Crystal record: Cd3F2Br4 (I4/mmm)

The formula and the starting structure were drawn at random, so another structure may well be more stable.

Method
We optimised the atoms and lattice with plane-wave PBEsol in our DFT code, keeping the symmetry. We then ran the hybrid HSE06@PBE (GPAW) on the result. For comparison we relaxed it with the machine-learned potential SevenNet-0 and r2SCAN (our DFT code).

The formation energy's elemental references include the Br2 molecule.

Structure
Tetragonal, I4/mmm (No. 139), with a = 7.921 Å, c = 8.476 Å
F 4d (0, 1/2, 1/4)
Br 8h (0.264, 0.264, 0)
Cd 2b (0, 0, 1/2), 4c (0, 1/2, 0)

Properties
Property | PBEsol | HSE06@PBE | SevenNet-0 | r2SCAN
Band gap (eV) | 1.74 | 2.99 | n/a | 2.55
Formation energy (eV/atom) | −1.238 | n/a | −1.256 | −1.452
Volume per atom (Å³) | 29.54 | n/a | 31.41 | 30.11
Mean static permittivity | n/a | n/a | n/a | 13.5
Bulk modulus (GPa) | n/a | n/a | 26 | 31
Harmonic-mean electron mass (m_e) | 0.260 | n/a | n/a | 0.292
Mean electronic permittivity | 3.39 | n/a | n/a | 3.04
Shear modulus (GPa) | n/a | n/a | 8 | 11
Highest TO phonon at Γ (cm⁻¹) | 474 | n/a | 423 | 495

In PBEsol the gap is direct; the valence edge is mainly Br p; the conduction edge is mainly Cd s.

Stability
At 0 K, PBEsol finds a vibration that is very soft or unstable.

Computing times, on virtual CPUs of a shared Intel Xeon (Granite Rapids) server
Method | k-points | One run
PBEsol (our DFT code) | 4×4×4 | 42 s on 1 CPU
r2SCAN (our DFT code) | 4×4×4 | 27 s on 1 CPU
HSE06@PBE (GPAW) | 3×3×3 | not given
SevenNet-0 | n/a | under 1 s on 1 CPU
One run is the wall time to compute the 9-atom cell from scratch, at fixed geometry with those k-points, plus any analysis of its bands, orbitals and charges, which differs between methods.